Relaxed structures: P-3m1 Sb2Te(0001) on R-3m Bi2Te2Se(0001)

1 cell of Sb2Te(0001) on 1 of Bi2Te2Se(0001), with [2-1-10] along [1-210]; the film is strained by −0.2% and −0.2% in the plane and +0.5% along its normal. The learned potential PET-MAD placed the film on the substrate, for up to three pairs of terminations. DFT then relaxed up to 6 Å on each side of the interface, with the rest of the substrate held and the rest of the film rigid, and the same atoms of each slab alone.

The interface (6 Bi, 6 Sb, 3 Se and 9 Te atoms), relaxed in r2SCAN+rVV10:
24
Lattice="4.3063 0 0 -2.1532 3.7294 0 0 0 60.48" pbc="T T F"
Te 0.008 0.005 7.41
Bi 2.159 1.248 9.165
Se 0.005 2.49 11.016
Bi 0 0 12.852
Te 2.153 1.243 14.611
Te 0 2.486 17.715
Bi 0 0 19.474
Se 2.153 1.243 21.321
Bi 0 2.486 23.167
Te 0 0 24.926
Te 2.153 1.243 28.03
Bi 0 2.486 29.789
Se -2.15 3.723 31.63
Bi 2.148 1.24 33.455
Te -0.005 2.482 35.219
Sb 2.158 3.713 37.874
Sb 2.151 1.23 39.398
Sb -0.036 2.491 41.737
Sb 4.262 0.01 43.264
Te 2.109 1.253 45.842
Sb -0.044 2.496 47.539
Te 4.263 0.012 49.464
Sb 2.114 1.258 51.431
Te -0.044 2.497 53.113

The strained slab of P-3m1 Sb2Te(0001) alone (6 Sb and 3 Te atoms), relaxed in r2SCAN+rVV10:
9
Lattice="4.3063 0 0 -2.1532 3.7294 0 0 0 28.8" pbc="T T F"
Sb -2.117 3.689 6.747
Sb 2.187 1.205 8.275
Sb -0.009 2.472 10.623
Sb 2.141 3.717 12.145
Te 2.141 1.23 14.723
Sb -0.012 2.473 16.42
Te 2.141 3.719 18.344
Sb 2.146 1.235 20.311
Te -0.012 2.475 21.994

The interface (6 Bi, 6 Sb, 3 Se and 9 Te atoms), relaxed in r2SCAN+rVV10:
24
Lattice="4.3063 0 0 -2.1532 3.7294 0 0 0 60.48" pbc="T T F"
Te 0.008 0.005 7.216
Bi 2.159 1.248 8.971
Se 0.005 2.49 10.822
Bi 0 0 12.658
Te 2.153 1.243 14.417
Te 0 2.486 17.521
Bi 0 0 19.28
Se 2.153 1.243 21.127
Bi 0 2.486 22.973
Te 0 0 24.732
Te 2.153 1.243 27.836
Bi 0 2.486 29.595
Se 4.305 0 31.438
Bi 2.149 1.243 33.285
Te -0.005 2.487 35.044
Te 0.009 0.007 38.056
Sb 2.141 1.264 39.738
Te 0.005 2.496 41.709
Sb -0.005 0.015 43.67
Te 2.148 1.258 45.367
Sb -0.005 2.502 47.945
Sb -0.001 0.018 49.46
Sb 2.153 1.262 51.776
Sb -0.002 2.504 53.293

The strained slab of P-3m1 Sb2Te(0001) alone (6 Sb and 3 Te atoms), relaxed in r2SCAN+rVV10:
9
Lattice="4.3063 0 0 -2.1532 3.7294 0 0 0 28.8" pbc="T T F"
Te 0.019 0.005 6.773
Sb 2.143 1.266 8.448
Te 0.018 2.491 10.416
Sb 0.003 0.012 12.376
Te 2.156 1.255 14.073
Sb 0.003 2.498 16.651
Sb 0.006 0.014 18.166
Sb 2.16 1.258 20.482
Sb 0.005 2.5 21.999
